Relaxed surfaces of Ca8Zn4Ge5Si3O28 (P1)

Miller indices refer to the conventional cell with roughly a = 8.0 Å, b = 9.2 Å, c = 9.5 Å, alpha = 66.2°, beta = 89.9°, gamma = 90.0°. A slab's termination, or an adsorbate's site, needn't be the most stable one. Unless it was free, the lattice is the bulk crystal's, which may come from another functional.

A (013) slab (32 Ca, 20 Ge, 112 O, 12 Si and 16 Zn atoms), relaxed in r2SCAN+rVV10 with the first 78 atoms held:
192
Lattice="7.8565 0 0 -0.0156 24.7364 0 0 0 27.69" pbc="T T F"
Si 4.349 8.642 11.536
Si 4.056 20.999 11.533
O 1.451 3.984 11.591
O 7.015 16.356 11.646
Ca 2.847 5.959 11.694
Ca 5.599 18.324 11.686
Ca 3.97 12.165 11.84
Ca 4.425 24.529 11.853
O 2.812 8.318 12.101
O 1.872 11.01 12.077
O 5.594 20.68 12.103
O 6.524 23.385 12.078
Zn 2.973 2.887 12.231
Zn 6.876 9.881 12.245
Zn 5.471 15.268 12.251
Zn 1.554 22.244 12.262
O 5.804 1.76 12.4
O 6.626 4.51 12.394
O 2.631 14.123 12.41
O 1.68 16.814 12.414
Ca 0.045 0.58 12.631
Ca 0.523 12.986 12.621
Ca 6.762 6.852 12.785
O 5.323 8.796 12.841
Ca 1.677 19.155 12.833
O 3.081 21.129 12.842
Ge 0.412 4.133 12.996
Ge 1.867 9.54 13.012
Si 0.132 16.496 12.952
Ge 6.539 21.911 13.005
O 6.653 11.556 13.073
O 1.793 23.921 13.085
O 0.305 8.851 13.373
O 0.244 21.207 13.353
O 0.901 5.703 13.603
O 7.559 17.92 13.62
O 4.374 18.398 13.745
O 4.04 6.032 13.765
O 0.096 15.159 13.84
O 0.42 2.696 13.945
O 3.64 3.27 13.983
O 4.788 15.643 14.001
O 4.228 12.335 14.189
O 4.186 24.73 14.236
O 2.686 9.638 14.549
O 5.728 22.021 14.546
Ge 5.787 11.663 14.582
Ge 2.629 24.034 14.61
Si 4.075 4.694 14.651
O 1.455 12.415 14.708
Si 4.352 17.073 14.653
O 7.034 0.051 14.763
Ca 5.618 2.019 14.803
Ca 2.85 14.39 14.812
Ca 4.444 8.223 14.97
Ca 3.974 20.595 14.957
O 5.613 4.374 15.221
O 6.543 7.079 15.196
O 2.816 16.749 15.218
O 1.875 19.441 15.194
Zn 2.976 11.318 15.348
Zn 1.573 5.939 15.379
Zn 6.879 18.312 15.362
Zn 5.474 23.699 15.369
O 1.699 0.509 15.531
O 5.808 10.191 15.517
O 6.629 12.941 15.512
O 2.634 22.554 15.527
Ca 0.048 9.011 15.748
Ca 0.527 21.417 15.738
Ca 1.696 2.849 15.95
Ca 6.765 15.283 15.902
O 3.1 4.823 15.959
O 5.326 17.227 15.959
Si 0.151 0.191 16.069
Ge 6.558 5.605 16.123
Ge 0.416 12.564 16.113
Ge 1.87 17.971 16.129
O 5.023 1.645 7.887
O 4.364 7.93 7.904
O 3.496 11.115 7.932
O 3.379 13.985 7.88
O 4.018 20.294 7.866
O 4.911 23.513 7.939
Zn 2.419 19.111 7.99
Zn 5.978 6.736 8.135
O 6.136 4.974 8.335
O 2.222 17.363 8.253
O 1.282 20.613 8.296
O 7.143 8.21 8.437
Si 4.523 0.22 8.509
Si 3.886 12.564 8.498
Ca 5.394 9.954 8.588
Ca 3.007 22.347 8.597
Ca 4.204 3.814 8.661
Ca 4.11 16.183 8.703
O 2.889 0.087 8.782
O 5.522 12.44 8.788
O 1.958 2.827 8.902
O 6.434 15.195 8.93
Zn 6.667 1.534 9.028
Ge 3.237 7.334 9.042
Ge 5.115 19.693 9.03
Zn 1.741 13.873 9.053
O 2.685 5.717 9.19
O 5.698 18.084 9.185
O 1.843 8.43 9.308
O 6.45 20.847 9.304
Ca 0.428 4.633 9.413
Ca 0.122 16.967 9.407
O 0.294 0.444 9.647
Ge 1.856 1.286 9.667
Ca 1.765 10.793 9.71
O 0.251 12.833 9.724
Ge 6.529 13.651 9.685
Ca 6.646 23.202 9.685
Si 0.215 8.157 9.772
Ge 0.337 20.5 9.759
O 3.076 12.627 9.942
O 5.325 0.289 9.954
O 6.883 3.04 10.128
O 1.678 15.458 10.06
O 7.687 9.574 10.51
O 0.793 22.046 10.488
O 4.454 7.323 10.568
O 3.933 19.684 10.566
O 0.127 6.831 10.676
O 4.427 10.003 10.689
O 0.393 19.083 10.748
O 3.972 22.372 10.709
O 4.256 3.866 11.038
O 4.161 16.296 11.119
O 2.463 1.222 11.344
O 5.902 13.598 11.351
Ge 5.816 3.223 11.467
Ge 2.61 15.601 11.504
O 2.002 7.608 16.288
O 6.489 19.982 16.267
O 0.252 4.908 16.49
O 0.319 17.266 16.492
O 4.335 2.02 16.918
O 0.048 23.556 16.899
O 0.483 11.099 17.01
O 4.007 14.368 16.95
O 0.038 1.498 17.051
O 3.803 11.62 17.058
O 0.46 13.991 17.142
O 4.653 24.019 17.103
O 5.594 5.757 17.541
O 2.785 18.086 17.579
O 7.026 8.547 17.666
O 1.409 20.945 17.656
Si 4.26 0.7 17.834
Si 4.118 13.027 17.835
O 4.197 20.722 17.761
O 4.189 8.389 17.942
Ca 5.715 10.4 17.899
Ge 5.781 19.931 17.901
Ca 2.705 22.791 17.882
Ge 2.619 7.557 17.958
Ca 4.077 4.215 18.189
Ca 4.328 16.567 18.221
O 2.636 0.415 18.3
O 5.738 12.788 18.34
O 1.791 3.123 18.424
O 6.557 15.528 18.505
Zn 2.735 19.704 18.524
Ge 1.24 1.505 18.583
Zn 5.668 7.319 18.577
Ge 7.105 13.908 18.637
O 2.533 6 18.69
O 5.886 18.397 18.673
Ca 0.225 5.02 18.919
O 1.594 8.743 18.872
Ca 0.356 17.362 18.918
O 6.655 21.196 18.872
Ca 6.88 23.665 18.978
Si 7.811 8.605 19.121
Ca 1.411 11.219 19.127
O 3.154 12.925 19.146
O 5.18 0.654 19.174
Ge 0.547 21.023 19.222
O 6.183 3.856 19.326
O 2.224 16.166 19.35
Zn 6.363 2.101 19.531
Zn 2.016 14.408 19.51
O 0.112 0.918 19.724
O 7.309 7.181 19.735
O 7.389 10.037 19.709
O 0.97 22.618 19.721
O 0.373 13.263 19.76
O 1.174 19.491 19.798

A (001) slab (16 Ca, 10 Ge, 56 O, 6 Si and 8 Zn atoms), relaxed in r2SCAN+rVV10 with the first 57 atoms held:
96
Lattice="7.8565 0 0 0.0033 8.9887 0 0 0 33.5033" pbc="T T F"
O 7.578 6.173 11.83
O 4.393 6.664 11.781
O 2.65 2.193 12.012
Ca 3.989 0.158 12.156
Ca 0.542 1.199 12.604
O 1.894 8.146 12.779
O 0.115 3.66 12.994
O 4.807 4.17 12.977
Si 4.371 5.737 13.092
Zn 6.898 7.145 13.328
O 6.672 0.014 13.524
O 2.835 5.629 13.735
Ca 2.869 3.276 14.172
Ge 1.889 7.092 14.166
O 4.247 1.133 14.3
O 5.345 6.335 14.264
O 0.327 6.57 14.744
O 1.474 1.387 14.76
Ge 5.806 0.638 14.903
Ca 6.784 4.491 14.885
O 6.648 2.159 15.331
O 2.708 7.716 15.574
Zn 2.995 0.58 15.74
Ge 0.435 2.014 16.026
O 0.923 3.697 16.05
O 4.062 4.062 16.089
O 5.83 8.571 16.29
Ca 4.466 6.535 16.459
Ca 0.071 7.544 16.916
O 6.565 5.541 17.067
O 3.663 1.548 17.251
O 0.442 0.996 17.415
Si 4.097 3.114 17.383
Zn 1.596 4.534 17.635
O 1.835 6.392 17.825
O 5.635 3.012 18.029
Ge 6.58 4.48 18.448
Ca 5.64 0.658 18.454
O 3.122 3.689 18.566
O 4.227 7.551 18.625
O 0.285 3.94 19.018
O 7.059 7.787 19.099
Ca 1.718 1.835 19.242
Ge 2.67 7.028 19.217
O 1.724 8.483 19.661
O 5.769 5.117 19.855
Zn 5.515 6.976 20.044
Si 0.176 8.371 20.276
O 7.6 0.949 20.409
O 4.415 1.441 20.36
O 2.675 5.957 20.59
Ca 4.015 3.923 20.735
Ca 0.568 4.964 21.182
O 1.916 2.922 21.357
O 0.141 7.425 21.573
O 4.832 7.935 21.556
Si 4.394 0.514 21.671
O 3.001 0.009 7.674
O 6.759 1.586 8.317
Ca 7.704 3.408 8.493
Si 3.713 8.172 8.848
Zn 1.651 0.67 8.905
O 3.325 6.605 8.979
O 5.393 8.15 9.094
O 1.647 2.559 9.279
Ge 6.503 0.487 9.607
Ca 5.159 5.818 9.929
O 0.227 8.789 10.026
O 4.161 3.773 10.112
O 3.072 8.871 10.204
O 6.928 4.085 10.49
Ge 2.604 3.212 10.584
Ca 1.746 7.053 10.736
O 1.607 4.675 10.981
O 5.887 1.21 11.119
Zn 5.43 3.059 11.42
Si 0.097 4.602 11.68
Zn 6.928 2.063 21.938
O 6.528 3.92 22.232
O 2.879 0.422 22.342
Ca 2.776 7.041 22.636
Ge 1.906 1.891 22.78
O 5.408 1.061 22.864
O 0.338 1.358 23.245
O 1.463 5.202 23.16
O 4.263 5.252 23.235
Ca 7.183 8.305 23.39
Ge 5.848 4.637 23.715
O 2.857 2.5 24.108
O 6.846 6.033 24.272
Zn 2.88 4.399 24.416
O 1.204 7.632 24.405
Ge 0.786 5.958 24.631
Ca 4.684 1.711 24.885
O 5.603 3.551 25.02
O 1.662 5.049 25.806

A (013) slab (48 Ca, 30 Ge, 168 O, 18 Si and 24 Zn atoms), relaxed in r2SCAN+rVV10 with the first 95 atoms held:
288
Lattice="7.8565 0 0 -0.0156 24.7364 0 0 0 33.9246" pbc="T T F"
O 0.42 2.696 13.945
O 3.64 3.27 13.983
O 4.788 15.643 14.001
O 4.228 12.335 14.189
O 4.186 24.73 14.236
O 2.686 9.638 14.549
O 5.728 22.021 14.546
Ge 5.787 11.663 14.582
Ge 2.629 24.034 14.61
Si 4.075 4.694 14.651
O 1.455 12.415 14.708
Si 4.352 17.073 14.653
O 7.034 0.051 14.763
Ca 5.618 2.019 14.803
Ca 2.85 14.39 14.812
Ca 4.444 8.223 14.97
Ca 3.974 20.595 14.957
O 5.613 4.374 15.221
O 6.543 7.079 15.196
O 2.816 16.749 15.218
O 1.875 19.441 15.194
Zn 2.976 11.318 15.348
Zn 1.573 5.939 15.379
Zn 6.879 18.312 15.362
Zn 5.474 23.699 15.369
O 1.699 0.509 15.531
O 5.808 10.191 15.517
O 6.629 12.941 15.512
O 2.634 22.554 15.527
Ca 0.048 9.011 15.748
Ca 0.527 21.417 15.738
Ca 1.696 2.849 15.95
Ca 6.765 15.283 15.902
O 3.1 4.823 15.959
O 5.326 17.227 15.959
Si 0.151 0.191 16.069
Ge 6.558 5.605 16.123
Ge 0.416 12.564 16.113
Ge 1.87 17.971 16.129
O 1.812 7.615 16.202
O 6.656 19.986 16.19
O 0.263 4.901 16.47
O 0.308 17.282 16.491
O 7.578 1.614 16.738
O 0.904 14.134 16.72
O 4.393 2.092 16.862
O 4.043 14.463 16.882
O 0.1 23.59 16.958
O 0.423 11.127 17.063
O 3.644 11.701 17.1
O 4.791 24.074 17.119
O 4.231 20.766 17.306
O 4.204 8.425 17.354
O 5.747 5.715 17.663
Ge 2.647 7.729 17.728
O 2.689 18.068 17.666
Ge 5.79 20.094 17.7
Si 4.371 0.768 17.77
Si 4.079 13.125 17.768
O 1.458 20.845 17.825
O 7.037 8.482 17.881
Ca 5.621 10.449 17.92
Ca 2.854 22.821 17.929
Ca 3.993 4.29 18.074
Ca 4.447 16.654 18.087
O 2.835 0.444 18.335
O 1.894 3.136 18.311
O 5.616 12.805 18.338
O 6.546 15.51 18.313
Zn 6.898 2.006 18.479
Zn 5.493 7.393 18.486
Zn 1.577 14.369 18.497
Zn 2.98 19.749 18.465
O 2.653 6.249 18.645
O 1.702 8.94 18.648
O 5.811 18.622 18.635
O 6.633 21.372 18.629
Ca 0.546 5.112 18.855
Ca 0.052 17.442 18.865
Ca 6.768 23.714 19.02
O 5.345 0.922 19.076
Ca 1.699 11.28 19.067
O 3.103 13.254 19.076
Ge 1.889 1.666 19.247
Si 0.154 8.622 19.187
Ge 6.561 14.036 19.24
Ge 0.419 20.995 19.23
O 6.675 3.681 19.308
O 1.816 16.046 19.319
O 0.327 0.976 19.608
O 0.266 13.332 19.587
O 0.907 22.565 19.837
O 7.581 10.045 19.855
O 4.396 10.523 19.979
O 4.047 22.894 20
O 4.097 20.223 7.81
O 4.956 1.695 7.949
O 4.308 7.863 7.851
O 3.468 14.045 7.938
O 3.507 11.183 7.955
O 4.905 23.574 7.973
Zn 2.54 19.023 8.084
Zn 5.88 6.67 8.212
O 1.401 20.538 8.328
O 2.312 17.282 8.426
O 6.093 4.911 8.475
O 7.039 8.155 8.5
Ca 5.332 9.909 8.538
Si 3.954 12.607 8.545
Si 4.466 0.259 8.562
Ca 3.074 22.3 8.556
Ca 4.082 3.827 8.674
Ca 4.303 16.19 8.709
O 2.829 0.077 8.78
O 5.592 12.43 8.78
O 1.88 2.813 8.889
O 6.522 15.18 8.903
O 2.563 5.673 9.045
Ge 3.128 7.29 8.965
Ge 5.241 19.661 8.963
Zn 6.569 1.608 9.111
Zn 1.85 13.945 9.104
O 5.836 18.052 9.08
O 1.789 8.453 9.197
O 6.524 20.878 9.194
Ca 0.399 4.621 9.429
Ca 0.165 16.97 9.429
O 0.195 0.426 9.587
Ge 1.75 1.26 9.616
O 0.357 12.794 9.624
Ge 6.654 13.625 9.623
Ge 0.368 20.525 9.727
Ca 6.556 23.233 9.742
Si 0.21 8.178 9.757
Ca 1.858 10.83 9.753
O 5.218 0.351 10.03
O 3.193 12.693 10.01
O 1.47 15.344 10.304
O 7.017 2.957 10.356
O 0.789 22.093 10.425
O 4.188 7.342 10.496
O 7.732 9.615 10.476
O 4.185 19.717 10.492
O 4.32 10.048 10.648
O 0.21 6.873 10.71
O 4.088 22.424 10.679
O 0.345 19.135 10.765
O 4.265 3.81 11.024
O 4.15 16.234 11.092
O 2.297 1.223 11.325
O 6.092 13.603 11.325
Si 4.193 8.676 11.463
Si 4.213 21.039 11.471
Ge 5.809 3.228 11.568
O 1.473 4.08 11.614
Ge 2.598 15.612 11.589
O 7.009 16.44 11.652
Ca 2.672 6.001 11.831
Ca 5.74 18.336 11.796
Ca 4.165 12.249 11.903
Ca 4.234 24.611 11.924
Zn 2.939 2.854 12.143
Zn 6.836 9.874 12.145
O 1.878 11.125 12.114
O 6.544 23.48 12.116
O 2.717 8.416 12.155
Zn 5.509 15.24 12.173
O 5.693 20.763 12.156
Zn 1.597 22.239 12.156
Ca 0.062 0.649 12.532
O 5.736 1.773 12.527
O 6.6 4.563 12.492
Ca 0.51 13.049 12.52
O 2.683 14.148 12.528
O 1.692 16.879 12.499
O 5.346 8.579 12.603
O 3.066 20.93 12.618
Ca 6.924 6.885 12.806
Ca 1.512 19.208 12.844
Ge 0.408 4.132 12.995
Ge 1.806 9.666 13.043
O 6.58 11.537 13.026
Si 0.126 16.522 12.953
Ge 6.605 22.017 13.039
O 1.863 23.901 13.041
O 0.249 8.952 13.398
O 0.308 21.299 13.378
O 0.926 5.713 13.611
O 7.516 17.956 13.612
O 4 6.043 13.776
O 0.076 15.184 13.834
O 4.413 18.407 13.753
O 0.079 7.277 20.069
O 4.858 7.759 20.234
O 0.487 19.551 20.18
O 3.627 20.115 20.214
O 4.196 4.363 20.393
O 4.262 16.765 20.442
O 2.641 1.785 20.822
Ge 5.754 3.678 20.789
O 5.814 14.17 20.82
Ge 2.713 16.04 20.808
Si 4.365 9.193 20.878
Si 4.083 21.553 20.877
Ca 3.07 6.462 21.014
Ca 5.481 18.861 21.006
O 1.504 4.766 21.177
O 7.017 17.12 21.225
Ca 4.455 0.289 21.289
O 2.806 8.804 21.33
O 1.824 11.536 21.34
Ca 4.01 12.661 21.326
O 6.598 23.951 21.297
O 5.639 21.196 21.369
O 5.855 2.213 21.712
Zn 2.949 3.451 21.672
O 6.56 4.996 21.68
Zn 6.854 10.462 21.677
O 2.641 14.568 21.715
Zn 5.532 15.838 21.692
O 1.803 17.274 21.712
Zn 1.605 22.848 21.703
Ca 0.259 1.067 21.924
Ca 0.349 13.444 21.912
Ca 6.619 7.403 22.005
Ca 1.931 19.664 22.059
O 5.328 9.288 22.185
O 3.091 21.619 22.168
Ge 1.891 10.053 22.256
Ge 6.515 22.506 22.263
Ge 0.286 4.681 22.417
Si 0.309 17.025 22.368
O 6.303 12.109 22.517
O 2.213 24.486 22.547
O 0.333 9.429 22.743
O 0.214 21.911 22.771
O 4.252 18.838 23.082
O 4.142 6.477 23.155
O 0.176 15.649 23.178
O 0.429 3.208 23.287
O 3.893 3.724 23.301
O 0.299 18.354 23.339
O 0.227 6.138 23.417
O 4.628 16.105 23.365
O 5.334 22.795 23.497
O 2.995 10.289 23.562
O 7.151 0.61 23.833
O 1.31 13.011 23.826
Ca 5.809 2.486 24.099
Si 4.154 5.144 24.071
O 4.106 12.888 24.088
Ca 2.626 14.886 24.068
Si 4.27 17.549 24.06
Ge 5.678 12.091 24.198
O 4.307 0.575 24.324
Ge 2.747 24.463 24.257
Ca 4.102 21.116 24.391
Ca 4.315 8.698 24.456
O 2.697 17.265 24.631
O 5.721 4.891 24.672
Zn 2.63 11.747 24.685
O 1.931 20.038 24.742
Zn 5.768 24.114 24.77
Ge 7.031 6.075 24.95
O 6.458 7.691 24.947
O 5.832 10.546 24.932
Ge 1.356 18.424 24.867
O 2.615 22.893 24.951
O 1.671 0.887 25.111
O 6.608 13.348 25.112
Ca 0.409 21.893 25.129
Ca 0.198 9.474 25.152
Si 0.032 0.696 25.307
O 3.088 5.109 25.299
Ca 6.966 15.853 25.261
O 5.293 17.607 25.317
O 6.249 20.827 25.338
Ca 1.376 3.386 25.41
O 2.17 8.364 25.425
Ge 0.501 13.115 25.414
Zn 1.953 6.604 25.641
Zn 6.471 19.074 25.622
O 7.412 2.102 25.917
O 0.98 14.685 25.944
O 7.39 23.993 25.913
O 0.363 5.438 26.026
O 1.103 11.562 25.973
O 0.173 17.884 25.993
